Relaxed point defects in ZnO (Fm-3m)

Each is one defect in a periodic cell, named by the atoms that it adds and removes. Nearby atoms may have rearranged, and its site needn't be the most stable one. Unless it was free, the lattice is the bulk crystal's, which may come from another functional.

One O vacancy (O35Zn36, charge +1, atomic moments summing to 0.6 μB), loosely relaxed in r2SCAN:
71
Lattice="0 -4.2675 8.5351 8.5351 0 4.2675 -4.2675 8.5351 0" pbc="T T T"
O 0.026 0.025 2.127
Zn 2.136 -0.03 2.132
O 4.242 0.036 2.134
Zn -0.03 2.132 2.133
O 0.03 4.228 2.134
Zn -2.142 4.271 2.134
O -2.124 6.391 2.134
Zn 0.001 6.399 2.133
O 2.135 0.03 4.231
O 0.024 2.127 4.245
O 4.235 2.133 4.24
O 2.132 4.24 4.241
Zn 0.006 -0.002 4.266
Zn 4.265 0.004 4.264
O 6.4 0.014 4.265
Zn 2.135 2.132 4.298
Zn 6.403 2.132 4.267
O -2.129 4.25 4.26
Zn -0.001 4.264 4.263
Zn 4.267 4.26 4.27
O 6.405 4.251 4.269
O -4.258 6.406 4.251
Zn -2.133 6.39 4.27
O 0 6.402 4.251
Zn 2.133 6.413 4.263
O 4.269 6.399 4.267
Zn -0.004 -2.134 6.39
O 2.135 -2.127 6.391
O 0.017 -0.002 6.404
Zn 2.135 0 6.402
O 4.255 0 6.399
Zn 6.391 0.003 6.398
O -2.126 2.125 6.411
Zn 0.005 2.129 6.414
O 2.135 2.126 6.41
Zn 4.273 2.133 6.411
O 6.393 2.132 6.393
Zn -2.131 4.264 6.391
O 0.001 4.266 6.401
Zn 2.134 4.269 6.41
O 4.254 4.259 6.398
Zn -0.001 6.403 6.388
O 2.13 6.408 6.391
Zn 4.268 6.392 6.399
Zn 0.003 -4.262 8.534
Zn 2.137 -2.135 8.504
Zn 6.412 -2.134 8.533
Zn 0.006 -0.005 8.54
Zn 4.264 0.001 8.536
O 6.403 -0.002 8.535
Zn -2.131 2.119 8.54
Zn 2.135 2.143 8.531
Zn 6.394 2.131 8.538
Zn 0.005 4.269 8.539
O 2.133 4.283 8.542
Zn 4.269 4.267 8.535
O 0.038 -2.134 8.563
O 4.248 -2.129 8.557
O 2.135 -0.032 8.571
O 0.002 2.132 8.551
O 4.26 2.128 8.551
O -2.128 4.291 8.561
Zn 4.299 -2.134 10.67
O 6.412 -2.133 10.676
Zn 2.135 0.028 10.669
O 4.244 -0.028 10.676
Zn 6.416 -0.005 10.672
O 2.127 2.143 10.668
Zn 4.271 2.141 10.67
Zn 2.145 4.265 10.668
O 4.284 4.274 10.671

O in place of one Zn atom (O37Zn35, charge +2), loosely relaxed in r2SCAN:
72
Lattice="0 -4.2675 8.5351 8.5351 0 4.2675 -4.2675 8.5351 0" pbc="T T T"
Zn 2.093 0.006 2.096
O 2.077 2.117 2.1
O -0.004 4.217 2.102
Zn -2.131 4.259 2.106
Zn 2.132 4.267 2.137
O -2.131 6.406 2.096
Zn 0 6.435 2.142
O 0.016 0.008 2.316
Zn 0 2.124 2.265
O -2.109 4.238 4.242
O -4.248 6.404 4.218
Zn -2.14 6.384 4.229
Zn 0.003 0.005 4.32
O 2.168 0.003 4.289
Zn 4.21 -0.024 4.266
O 6.206 0.005 4.259
O -0.008 2.129 4.341
Zn 2.107 2.138 4.291
Zn 6.284 2.11 4.274
O 4.215 2.169 4.265
Zn 4.252 4.233 4.269
Zn -0.006 4.29 4.273
O 2.091 4.259 4.254
O 4.28 6.219 4.254
O -0.05 6.393 4.253
Zn 2.193 6.446 4.253
Zn 0.007 -2.155 6.28
Zn 4.271 6.452 6.314
O 2.086 -2.161 6.433
O 0.011 -0.051 6.421
Zn 2.127 -0.005 6.428
O 4.238 -0.01 6.431
Zn 6.451 -0.009 6.368
O -2.134 2.139 6.433
O 2.116 2.131 6.43
Zn 4.25 2.101 6.413
O 6.445 2.089 6.369
Zn -0.006 2.173 6.431
O 4.275 4.233 6.438
Zn -2.166 4.269 6.42
O 0.01 4.304 6.4
Zn 2.136 4.278 6.374
Zn 0.014 6.409 6.373
O 2.149 6.425 6.372
O 0.013 -3.869 8.516
O 0.007 -2.565 8.515
Zn 2.268 -2.136 8.539
O 4.333 -2.096 8.53
Zn 6.426 -2.111 8.509
O -2.039 -0.091 8.532
O 2.051 -0.069 8.55
Zn 4.292 0.014 8.547
Zn -0.008 0.156 8.546
O 4.262 2.11 8.527
Zn -2.203 2.215 8.534
O 0.01 2.179 8.55
Zn 2.155 2.152 8.548
O -1.947 4.312 8.532
Zn 0.058 4.286 8.535
O 2.107 4.295 8.516
Zn 4.269 4.25 8.473
O 6.403 0.005 8.565
Zn 6.389 2.128 8.56
O 4.267 4.267 10.466
O 4.262 -0.04 10.642
O 4.262 -4.229 10.668
O 6.464 -2.155 10.71
Zn 4.268 -2.14 10.662
Zn 6.4 -0.001 10.697
O 2.128 2.141 10.665
Zn 4.268 2.164 10.72
Zn 2.171 4.27 10.701

O in place of one Zn atom (O37Zn35, charge -2), loosely relaxed in r2SCAN:
72
Lattice="0 -4.2675 8.5351 8.5351 0 4.2675 -4.2675 8.5351 0" pbc="T T T"
Zn 2.062 -0.001 2.047
Zn -2.1 4.24 2.115
Zn 2.134 4.238 2.136
O -2.148 6.375 2.12
O -0.036 8.489 2.118
O 2.234 2.121 2.249
O 0.018 4.328 2.203
Zn 0.008 6.409 2.16
O 0.019 -0.005 2.295
Zn 0.002 2.066 2.278
O -2.115 4.222 4.242
Zn -2.149 6.354 4.249
Zn 4.187 -0.062 4.254
O 6.164 -0.112 4.26
Zn -0.004 -0.038 4.313
O 2.139 -0.035 4.309
Zn 6.302 2.047 4.273
O 0.004 2.128 4.313
Zn 2.145 2.109 4.302
O 4.273 2.144 4.313
Zn 4.273 4.225 4.272
O 6.44 4.181 4.266
Zn -0.006 4.271 4.288
O 2.127 4.27 4.29
O 4.28 6.236 4.273
O -0.063 6.35 4.292
Zn 2.189 6.421 4.254
Zn -0.01 -2.235 6.28
Zn 6.488 -0.015 6.288
Zn 4.276 6.463 6.323
O 2.101 -2.166 6.403
O -0.008 -0.068 6.41
Zn 2.126 -0.039 6.443
O 4.257 -0.032 6.415
O -2.117 2.098 6.42
Zn -0.012 2.139 6.419
O 2.117 2.108 6.39
Zn 4.277 2.076 6.41
O 6.436 2.099 6.401
O 4.281 4.222 6.415
O -0.003 4.257 6.383
Zn 2.134 4.253 6.385
Zn 0.004 6.384 6.368
O 2.154 6.387 6.407
Zn -2.243 4.248 6.46
O -0.39 -2.738 8.136
Zn 2.26 -2.216 8.513
Zn 6.391 -2.153 8.494
O 4.268 -2.125 8.489
Zn 4.302 -0.01 8.531
O 6.41 -0.01 8.546
Zn -0.007 0.094 8.545
O 2.198 0.062 8.547
O -0.005 2.101 8.523
O 4.296 2.076 8.483
Zn -2.206 2.201 8.539
Zn 0.04 4.231 8.535
O 2.093 4.222 8.489
Zn 4.275 4.218 8.454
O -1.982 4.254 8.519
O 4.267 6.367 8.509
Zn 2.171 2.13 8.554
Zn 6.389 2.106 8.558
O 0.401 -1.81 8.931
O 4.25 4.141 10.423
O 6.296 -2.184 10.556
Zn 4.267 -2.183 10.669
O 4.278 -0.007 10.668
Zn 6.395 -0.045 10.683
O 2.133 2.112 10.667
Zn 4.268 2.142 10.724
Zn 2.22 4.243 10.763

O in place of one Zn atom (O37Zn35, charge -4), loosely relaxed in r2SCAN:
72
Lattice="0 -4.2675 8.5351 8.5351 0 4.2675 -4.2675 8.5351 0" pbc="T T T"
O 0.807 1.149 0.782
Zn 1.902 0.029 1.895
Zn -0.017 2.126 2.115
Zn -2.144 4.261 2.089
O -0.015 4.275 2.116
Zn -0.045 6.43 2.104
O -0.052 8.482 2.125
Zn 2.154 4.263 2.157
O -2.148 6.429 2.174
O 2.383 2.312 2.404
O -0.186 -0.314 2.504
Zn 4.196 -0.025 4.225
O 0 2.184 4.155
Zn 4.238 4.225 4.231
O -2.129 4.252 4.237
Zn -0.003 4.266 4.225
Zn -2.175 6.406 4.237
O 6.215 -0.053 4.267
O 2.178 -0.015 4.295
Zn 6.386 1.967 4.301
Zn 2.104 2.108 4.307
O 2.132 4.327 4.304
O 6.273 4.496 4.316
O 4.174 6.282 4.285
O -0.029 6.36 4.25
Zn 2.157 6.445 4.266
Zn -0.01 -0.03 4.359
O 4.388 2.17 4.367
O 0.048 0.248 6.265
O -2.145 2.086 6.291
O 2.198 2.145 6.348
O 0.06 4.222 6.281
Zn 4.235 6.362 6.334
Zn 0.033 -2.37 6.429
O 2.139 -2.166 6.374
Zn 6.448 -0.057 6.355
Zn 2.105 -0.012 6.402
O 4.267 -0.033 6.41
Zn 4.287 2.084 6.399
O 6.41 2.12 6.43
Zn -0.05 2.214 6.438
Zn -2.166 4.212 6.412
Zn 2.137 4.253 6.377
O 2.047 6.333 6.441
Zn -0.022 6.367 6.371
O 4.264 4.294 6.463
O -0.53 -1.581 8.002
O -1.745 3.958 8.307
Zn 2.148 -2.157 8.487
O 4.189 -2.162 8.465
Zn 6.435 -2.132 8.507
O 2.173 -0.053 8.512
Zn -0.001 0.113 8.538
O 0.187 2.056 8.538
Zn 2.199 2.111 8.538
O 4.246 2.099 8.468
Zn 6.422 2.064 8.533
Zn -2.312 2.174 8.522
O 2.118 4.228 8.502
Zn 4.281 4.215 8.518
Zn 4.29 -0.045 8.56
O 6.319 -0.04 8.594
Zn 0.117 4.254 8.553
O 4.269 6.292 8.701
O 6.202 -2.235 10.506
O 4.25 4.147 10.538
Zn 4.259 -2.185 10.655
O 4.302 0.065 10.653
O 2.116 2.101 10.663
Zn 4.289 2.131 10.746
Zn 2.181 4.234 10.73
Zn 6.483 -0.124 10.77

O in place of one Zn atom (O37Zn35, charge +1, atomic moments summing to 0.9 μB), loosely relaxed in r2SCAN:
72
Lattice="0 -4.2675 8.5351 8.5351 0 4.2675 -4.2675 8.5351 0" pbc="T T T"
Zn 2.082 0.012 2.081
O 2.091 2.124 2.106
O -0.006 4.203 2.094
Zn -2.134 4.258 2.103
Zn 2.134 4.262 2.143
O -2.122 6.398 2.092
Zn 0.001 6.437 2.138
O 0.014 0.021 2.328
Zn -0.006 2.116 2.277
O -2.116 4.234 4.223
O -4.248 6.41 4.205
Zn -2.136 6.382 4.228
O -0.038 6.374 4.24
Zn -0.001 0.003 4.337
O 2.155 -0.001 4.293
Zn 4.194 -0.025 4.261
O 6.184 0.005 4.263
O -0.004 2.142 4.348
Zn 2.113 2.136 4.289
Zn 6.264 2.104 4.271
O 4.205 2.181 4.276
Zn -0.011 4.29 4.276
O 2.084 4.264 4.255
Zn 4.245 4.251 4.265
O 4.286 6.251 4.256
Zn 2.193 6.46 4.255
Zn 0.004 -2.174 6.265
Zn 4.276 6.48 6.319
O 2.097 -2.159 6.42
Zn 2.125 -0.014 6.428
O 4.233 -0.021 6.43
Zn 6.455 -0.001 6.358
O -2.126 2.129 6.436
O 2.115 2.124 6.433
Zn 4.25 2.091 6.415
O 6.426 2.098 6.377
Zn -0.006 2.172 6.434
O 4.27 4.231 6.407
Zn -2.177 4.269 6.43
O 0.014 4.3 6.386
Zn 2.141 4.278 6.371
Zn 0.014 6.407 6.37
O 2.149 6.422 6.371
O 0.009 -0.063 6.458
Zn 4.274 4.252 8.448
O 0.004 -3.811 8.543
O -0.002 -2.501 8.527
Zn 2.276 -2.149 8.532
O 4.334 -2.092 8.534
Zn 6.429 -2.114 8.509
O -2.041 -0.096 8.538
Zn 2.157 2.145 8.548
O 4.256 2.081 8.532
Zn -2.196 2.226 8.534
O 0.024 2.155 8.549
O -1.922 4.299 8.526
Zn 0.074 4.282 8.537
O 2.116 4.287 8.503
O 2.056 -0.076 8.554
Zn 4.299 0.004 8.551
O 6.411 0.011 8.58
Zn -0.003 0.137 8.55
Zn 6.384 2.127 8.558
O 4.266 4.26 10.435
O 4.267 -4.238 10.664
O 6.447 -2.152 10.7
Zn 4.271 -2.148 10.668
O 4.259 -0.034 10.66
Zn 6.395 -0.007 10.699
O 2.128 2.13 10.665
Zn 4.267 2.187 10.722
Zn 2.191 4.272 10.716

O in place of one Zn atom (O37Zn35, charge -1, atomic moments summing to 0.9 μB), loosely relaxed in r2SCAN:
72
Lattice="0 -4.2675 8.5351 8.5351 0 4.2675 -4.2675 8.5351 0" pbc="T T T"
Zn 2.062 -0.001 2.046
Zn -2.109 4.238 2.118
Zn 2.14 4.239 2.142
O -2.138 6.37 2.114
O -0.023 8.493 2.124
O 2.222 2.119 2.236
O 0.018 4.289 2.199
Zn 0.004 6.402 2.151
O 0.018 0.004 2.294
Zn 0.008 2.07 2.296
O -2.12 4.222 4.249
Zn -2.145 6.35 4.245
Zn 4.18 -0.06 4.257
O 6.161 -0.07 4.252
Zn -0.002 -0.036 4.309
O 2.152 -0.04 4.302
O 0.001 2.129 4.325
Zn 2.143 2.111 4.302
O 4.264 2.138 4.317
Zn 6.285 2.056 4.267
Zn 4.266 4.227 4.275
O 6.446 4.159 4.268
Zn -0.003 4.274 4.294
O 2.122 4.263 4.287
O 4.284 6.238 4.271
O -0.036 6.363 4.281
Zn 2.201 6.426 4.256
Zn -0.018 -2.226 6.266
Zn 6.48 -0.014 6.314
Zn 4.28 6.472 6.32
O 2.091 -2.169 6.408
O -0.008 -0.09 6.41
Zn 2.128 -0.039 6.433
O 4.258 -0.029 6.416
O -2.119 2.103 6.428
Zn -0.008 2.145 6.421
O 2.114 2.099 6.398
Zn 4.272 2.074 6.414
O 6.438 2.097 6.391
O 4.278 4.218 6.422
O 0.001 4.269 6.381
Zn 2.135 4.255 6.379
Zn 0.01 6.392 6.376
O 2.156 6.398 6.397
Zn -2.221 4.25 6.461
O -0.384 -2.798 8.143
Zn 4.27 4.218 8.447
Zn 2.282 -2.206 8.523
Zn 6.394 -2.151 8.494
O 4.283 -2.117 8.493
O 2.191 0.022 8.547
Zn 4.305 -0.002 8.536
Zn -0.016 0.089 8.539
O 0.001 2.092 8.525
Zn 2.165 2.122 8.548
O 4.281 2.093 8.507
Zn -2.207 2.213 8.54
Zn 0.038 4.236 8.535
O 2.09 4.225 8.487
O -1.975 4.269 8.519
O 4.273 6.362 8.5
O 6.406 -0.003 8.551
Zn 6.393 2.109 8.56
O 0.374 -1.856 8.904
O 4.246 4.182 10.424
O 6.316 -2.184 10.573
Zn 4.268 -2.178 10.669
O 4.276 -0.012 10.671
Zn 6.388 -0.045 10.684
O 2.133 2.116 10.67
Zn 4.268 2.151 10.73
Zn 2.187 4.239 10.721

Zn in place of one O atom (O35Zn37, charge +4), relaxed in r2SCAN:
72
Lattice="0 -4.2675 8.5351 8.5351 0 4.2675 -4.2675 8.5351 0" pbc="T T T"
Zn 0.49 1.294 1.333
O 0.221 4.321 2.032
Zn -2.336 4.366 2.037
O -2.09 6.348 2.121
Zn 0.066 6.388 2.132
Zn 2.311 -0.211 2.238
O -0.059 -0.126 2.338
Zn -0.605 2.813 2.795
O -1.944 4.119 4.116
O 6.529 0.013 4.24
O 2.18 0.054 4.205
O 4.209 2.122 4.182
Zn 6.451 2.125 4.24
O 2.118 4.227 4.244
Zn 4.254 4.211 4.244
O -4.2 6.343 4.241
Zn -2.103 6.382 4.239
O 0.036 6.457 4.225
Zn 0.031 -0.001 4.336
Zn 4.33 0.031 4.28
O 6.408 4.233 4.269
O 4.301 6.303 4.292
Zn 2.151 6.409 4.279
O 0.137 2.091 4.374
Zn 2.169 2.138 4.403
Zn 0.118 4.45 4.468
Zn 0.044 -2.129 6.319
O 2.202 -2.146 6.286
O 6.342 2.077 6.3
Zn -2.091 4.262 6.297
Zn 4.317 -2.078 6.399
O 0.05 0.021 6.398
Zn 2.156 0.036 6.376
O 4.289 0.007 6.378
Zn 6.405 -0.006 6.419
Zn 4.262 2.112 6.418
O 4.215 4.238 6.391
Zn 2.143 4.27 6.448
O 2.112 6.387 6.398
Zn 4.231 6.379 6.408
O -2.141 2.148 6.484
Zn 0.014 2.144 6.456
O 2.15 2.146 6.461
O -0.054 4.291 6.485
Zn 2.266 -2.046 8.28
O 0.069 -1.984 8.386
Zn 6.45 -2.131 8.522
Zn 0.038 0.046 8.516
O 2.204 -0.028 8.535
Zn 4.29 -0.019 8.522
Zn -2.105 2.082 8.543
O 4.265 2.132 8.538
Zn 2.143 2.152 8.536
Zn 4.251 4.248 8.497
O 2.144 4.291 8.543
O 4.254 -2.15 8.596
O 6.381 0.007 8.599
O -0.019 2.191 8.565
Zn 0.034 4.288 8.562
Zn 6.269 2.043 8.717
O -2.317 4.474 8.801
Zn 4.274 2.043 10.622
Zn 2.148 4.28 10.624
O 4.408 4.265 10.55
O 4.297 -4.211 10.666
Zn 4.429 -2.132 10.658
O 6.482 -2.145 10.662
O 4.212 -0.073 10.674
Zn 6.462 -0.036 10.704
Zn 2.199 0.118 10.66
O 2.201 2.197 10.674
Zn 4.232 3.96 12.461

Zn in place of one O atom (O35Zn37, charge -2), loosely relaxed in r2SCAN:
72
Lattice="0 -4.2675 8.5351 8.5351 0 4.2675 -4.2675 8.5351 0" pbc="T T T"
Zn 0.022 0.031 0.045
Zn 2.132 2.138 2.13
Zn -2.187 4.283 2.127
O -0.148 4.444 2.121
Zn -0.001 6.403 2.133
O -0.054 -0.07 2.16
Zn -0.132 2.194 2.193
O -2.189 6.409 2.151
Zn 2.177 -0.146 2.275
Zn 0.027 4.221 4.244
Zn 4.246 4.237 4.222
O 2.148 4.284 4.22
Zn 2.151 6.403 4.25
Zn 0.007 0.036 4.262
Zn 4.276 0.014 4.261
O 6.418 -0.027 4.276
Zn 6.403 2.134 4.267
O -2.158 4.286 4.29
Zn -2.126 6.312 4.308
O 0.026 6.369 4.298
O 4.268 6.401 4.268
O 2.139 -0.231 4.444
Zn 2.112 2.024 4.397
O -0.154 2.142 4.447
O 4.397 2.131 4.397
Zn 0.034 6.388 6.344
O 2.188 6.369 6.345
O 2.121 -2.201 6.447
Zn -0.019 -2.135 6.369
O -0.039 -0.002 6.405
Zn 2.134 0.002 6.401
O 4.307 0.004 6.396
Zn 6.394 -0.017 6.406
Zn 4.285 2.135 6.431
O 6.425 2.147 6.445
O 2.145 2.203 6.354
Zn -2.127 4.252 6.434
O 0 4.268 6.401
Zn 2.127 4.284 6.368
O 4.277 4.279 6.4
Zn 4.258 6.39 6.387
Zn -0.035 2.148 6.459
O -2.189 2.167 6.457
O -0.128 -2.131 8.403
O 4.419 -2.142 8.354
Zn 2.153 -2.023 8.406
O 2.129 0.232 8.358
Zn 6.441 -2.128 8.482
Zn -0.008 -0.014 8.542
Zn 4.261 -0.037 8.541
O 6.402 0 8.535
O -0.028 2.168 8.505
Zn 2.124 2.224 8.494
O 4.295 2.153 8.51
O 2.157 4.25 8.512
Zn 4.267 4.267 8.535
O 8.506 -2.153 8.559
Zn -2.151 2.133 8.553
Zn 6.36 2.128 8.588
O -2.148 4.253 8.582
Zn -0.027 4.316 8.559
Zn 2.09 0.147 10.528
Zn 4.4 -2.194 10.614
O 6.378 -2.146 10.625
O 4.322 0.071 10.642
Zn 6.408 0.018 10.665
O 2.189 2.128 10.651
Zn 4.277 2.145 10.683
O 0.149 4.094 10.681
Zn 2.187 4.253 10.675
O 4.257 4.256 10.669
O 6.387 0.027 12.794

Zn in place of one O atom (O35Zn37, charge -4), loosely relaxed in r2SCAN:
72
Lattice="0 -4.2675 8.5351 8.5351 0 4.2675 -4.2675 8.5351 0" pbc="T T T"
Zn 0.074 0.062 0.084
Zn 2.121 -0.095 2.14
Zn 2.097 2.112 2.105
Zn -2.197 4.276 2.121
O -0.217 4.434 2.144
Zn 0.012 6.377 2.128
O -2.207 6.454 2.14
O -0.217 -0.154 2.154
Zn -0.118 2.118 2.17
Zn 0.054 0.062 4.207
Zn 4.202 0.052 4.201
Zn 0.069 4.216 4.211
Zn 4.241 4.248 4.224
O 6.385 -0.037 4.254
Zn 6.393 2.128 4.262
Zn 2.176 2.208 4.331
O -2.172 4.297 4.287
Zn -2.127 6.332 4.267
O -0.004 6.377 4.295
O 4.266 6.408 4.268
Zn 2.143 6.46 4.282
O 2.124 -0.225 4.438
O -0.154 2.147 4.412
O 2.159 4.45 4.426
O 4.451 2.149 4.459
Zn -0.02 -2.129 6.329
O 2.15 2.198 6.324
Zn -2.106 4.216 6.35
Zn 0.004 6.379 6.338
O 2.107 -2.213 6.436
O -0.035 -0.009 6.377
Zn 2.125 0.003 6.376
O 4.29 -0.004 6.382
Zn 6.323 -0.028 6.405
O -2.144 2.131 6.377
Zn -0.008 2.136 6.441
O -0.002 4.254 6.389
Zn 2.095 4.301 6.44
O 4.3 4.292 6.423
O 2.13 6.379 6.412
Zn 4.221 6.37 6.376
Zn 4.268 2.118 6.454
O 6.433 2.147 6.457
O -0.21 -2.148 8.306
O 2.146 0.199 8.316
O -2.14 4.066 8.35
Zn 2.129 -2.176 8.414
O 4.387 -2.157 8.359
Zn 6.411 -2.106 8.498
O -2.134 0.03 8.535
O 6.375 -0.007 8.53
Zn -2.131 2.069 8.51
O 0.006 2.115 8.491
O 4.283 2.149 8.497
Zn 2.117 2.181 8.53
O 2.142 4.221 8.509
Zn 4.255 4.264 8.532
Zn 0.083 -0.087 8.605
Zn 4.205 -0.066 8.58
Zn 6.356 2.094 8.567
Zn -0.076 4.311 8.588
O 4.221 6.373 8.561
O 6.32 -2.155 10.597
O 4.218 4.234 10.639
Zn 4.33 -2.104 10.669
Zn 6.462 0.01 10.651
Zn 2.207 0.059 10.694
O 4.451 0.148 10.657
O 2.197 2.053 10.653
Zn 4.304 2.172 10.7
O 0.193 4.059 10.655
Zn 2.183 4.259 10.681

Zn in place of one O atom (O35Zn37, charge +3, atomic moments summing to 0.7 μB), loosely relaxed in r2SCAN:
72
Lattice="0 -4.2675 8.5351 8.5351 0 4.2675 -4.2675 8.5351 0" pbc="T T T"
Zn 1.038 1.56 1.551
Zn -2.339 4.351 2.042
O -0.001 0.005 2.145
O 0.136 4.286 2.05
O -2.111 6.335 2.121
Zn 0.08 6.352 2.121
Zn 2.362 -0.265 2.241
Zn -0.635 2.688 2.731
O -2.008 4.124 4.142
O 2.156 0.016 4.221
O 6.438 -0.004 4.237
O 4.181 2.133 4.177
Zn 6.453 2.115 4.248
O 2.104 4.245 4.231
Zn 4.245 4.239 4.237
Zn -2.118 6.349 4.247
O -4.224 6.379 4.231
O 0.009 6.43 4.22
Zn 0.023 -0.006 4.263
Zn 4.326 0.028 4.284
Zn 2.139 2.139 4.327
O 6.404 4.231 4.268
Zn 2.157 6.412 4.257
O 4.296 6.378 4.278
O 0.085 2.095 4.38
Zn 0.076 4.411 4.431
O 2.18 -2.173 6.282
Zn 2.139 0.038 6.348
O 6.256 2.103 6.298
Zn 0.033 -2.147 6.358
Zn 4.341 -2.079 6.361
O 0.038 -0.023 6.412
O 4.26 -0.005 6.389
Zn 6.422 0.028 6.392
O 2.137 2.144 6.43
Zn 4.216 2.129 6.405
Zn -2.109 4.248 6.384
Zn 2.14 4.274 6.436
O 4.206 4.269 6.386
O 2.133 6.422 6.385
Zn 4.229 6.422 6.391
O -2.128 2.139 6.478
Zn 0.012 2.12 6.458
O -0.023 4.303 6.459
Zn 2.336 -2.036 8.227
O 0.059 -2.161 8.487
Zn 6.44 -2.137 8.525
Zn 0.026 -0.036 8.519
O 2.176 -0.04 8.517
Zn 4.293 0.007 8.522
Zn -2.118 2.096 8.533
Zn 2.13 2.138 8.536
O 2.144 4.278 8.546
Zn 4.244 4.26 8.522
O 4.31 -2.122 8.576
O 6.417 0.035 8.555
O 4.242 2.135 8.553
O -0.009 2.152 8.555
Zn 0.031 4.272 8.557
Zn 6.239 2.067 8.739
O -2.158 4.407 8.698
Zn 2.171 0.049 10.644
O 4.357 4.245 10.627
Zn 2.17 4.259 10.648
O 4.321 -4.233 10.67
Zn 4.399 -2.14 10.663
O 6.471 -2.138 10.67
O 4.229 -0.052 10.662
Zn 6.446 -0.037 10.695
O 2.171 2.147 10.665
Zn 4.25 2.1 10.692
Zn 4.236 4.171 12.693

Zn in place of one O atom (O35Zn37, charge -1, atomic moments summing to 0.8 μB), loosely relaxed in r2SCAN:
72
Lattice="0 -4.2675 8.5351 8.5351 0 4.2675 -4.2675 8.5351 0" pbc="T T T"
Zn 0.019 0.023 0.033
Zn 2.132 2.13 2.145
Zn -2.167 4.267 2.133
O -0.067 4.394 2.129
O -2.172 6.354 2.138
Zn 0 6.402 2.134
O 0.067 8.409 2.138
Zn 2.147 -0.197 2.197
O -0.025 -0.07 2.152
Zn -0.16 2.157 2.22
Zn 4.249 4.245 4.233
O 2.136 4.295 4.231
Zn 0.001 0.024 4.268
Zn 4.266 0.026 4.256
O 6.41 0.001 4.271
O 4.335 2.135 4.34
Zn 6.402 2.134 4.267
Zn 0.01 4.237 4.261
O -2.152 4.281 4.278
O 6.392 4.267 4.264
Zn -2.132 6.345 4.293
O 0.013 6.387 4.279
Zn 2.148 6.43 4.26
O 4.268 6.401 4.267
O 2.132 -0.141 4.36
O -0.151 2.137 4.448
Zn 2.059 2.089 4.422
Zn 0.042 6.399 6.334
O 2.183 6.387 6.344
O 2.131 -2.174 6.403
Zn -0.008 -2.135 6.388
O -0.012 -0.013 6.412
Zn 2.134 0 6.402
O 4.28 0.015 6.389
Zn 6.389 -0.019 6.404
Zn 4.275 2.135 6.413
O 6.397 2.137 6.427
O 2.136 2.175 6.394
Zn -2.128 4.249 6.412
O 0 4.268 6.401
Zn 2.127 4.289 6.391
O 4.264 4.264 6.396
Zn 4.254 6.373 6.385
Zn -0.042 2.138 6.468
O -2.184 2.15 6.458
Zn 2.209 -2.089 8.372
O 4.418 -2.136 8.354
O 2.137 0.143 8.444
O -0.067 -2.135 8.461
Zn 6.45 -2.127 8.482
Zn 0.002 -0.026 8.547
Zn 4.267 -0.023 8.533
O 6.402 0 8.535
Zn -2.148 2.105 8.543
O -0.014 2.148 8.523
O 4.281 2.148 8.52
Zn 2.132 2.191 8.507
Zn -0.01 4.299 8.542
O 2.151 4.256 8.524
Zn 4.267 4.268 8.535
O 4.254 6.388 8.548
Zn 6.352 2.128 8.588
O -2.136 4.241 8.572
Zn 4.424 -2.156 10.583
O 6.404 -2.136 10.643
O 4.293 0.071 10.65
Zn 2.122 0.2 10.607
Zn 6.415 0.021 10.666
O 2.172 2.182 10.664
Zn 4.281 2.164 10.684
Zn 2.166 4.269 10.67
O 4.269 4.272 10.674

Zn in place of one O atom (O35Zn37, charge -3, atomic moments summing to 0.8 μB), relaxed in r2SCAN:
72
Lattice="0 -4.2675 8.5351 8.5351 0 4.2675 -4.2675 8.5351 0" pbc="T T T"
Zn 0.032 0.034 0.045
O -0.132 -0.118 2.149
Zn 2.12 2.122 2.121
Zn -2.185 4.271 2.122
O -0.16 4.427 2.134
O -2.197 6.416 2.145
Zn 0 6.391 2.131
Zn 2.134 -0.132 2.199
Zn -0.121 2.142 2.163
Zn 0.023 0.043 4.237
Zn 4.23 0.042 4.228
Zn 0.04 4.216 4.233
Zn 4.237 4.236 4.22
O 6.396 -0.037 4.257
Zn 6.397 2.129 4.261
O -2.158 4.285 4.287
O 2.143 4.381 4.33
Zn -2.126 6.318 4.29
O 0.006 6.38 4.296
Zn 2.141 6.433 4.26
O 4.262 6.396 4.263
O 2.123 -0.223 4.424
O -0.142 2.14 4.413
Zn 2.154 2.119 4.354
O 4.436 2.143 4.44
Zn -0.021 -2.135 6.342
O 2.146 2.194 6.337
Zn 0.013 6.383 6.343
O 2.111 -2.209 6.444
O -0.035 -0.007 6.391
Zn 2.126 -0.001 6.389
O 4.292 -0.003 6.39
Zn 6.355 -0.025 6.4
O -2.167 2.139 6.414
Zn -0.024 2.138 6.444
Zn 4.277 2.126 6.449
Zn -2.122 4.224 6.396
O -0.005 4.258 6.394
Zn 2.108 4.295 6.397
O 4.288 4.284 6.411
O 2.155 6.378 6.375
Zn 4.236 6.372 6.374
O 6.434 2.142 6.451
O -0.18 -2.149 8.342
O 4.39 -2.153 8.369
Zn 2.117 -2.113 8.422
O 2.139 0.207 8.354
Zn 6.422 -2.121 8.484
O -2.138 0.026 8.53
O 6.392 -0.007 8.528
Zn -2.146 2.091 8.531
O -0.011 2.137 8.494
O 4.29 2.149 8.502
Zn 2.114 2.201 8.504
O -2.15 4.136 8.457
O 2.144 4.236 8.503
Zn 4.261 4.264 8.53
Zn 0.034 -0.055 8.567
Zn 4.238 -0.054 8.553
Zn 6.36 2.106 8.574
Zn -0.053 4.306 8.56
O 4.229 6.375 8.557
O 6.347 -2.153 10.603
Zn 4.366 -2.148 10.648
Zn 2.144 0.11 10.601
O 4.382 0.107 10.644
O 2.185 2.101 10.645
O 4.235 4.238 10.648
Zn 6.434 0.008 10.657
Zn 4.288 2.154 10.687
O 0.147 4.09 10.658
Zn 2.175 4.254 10.668
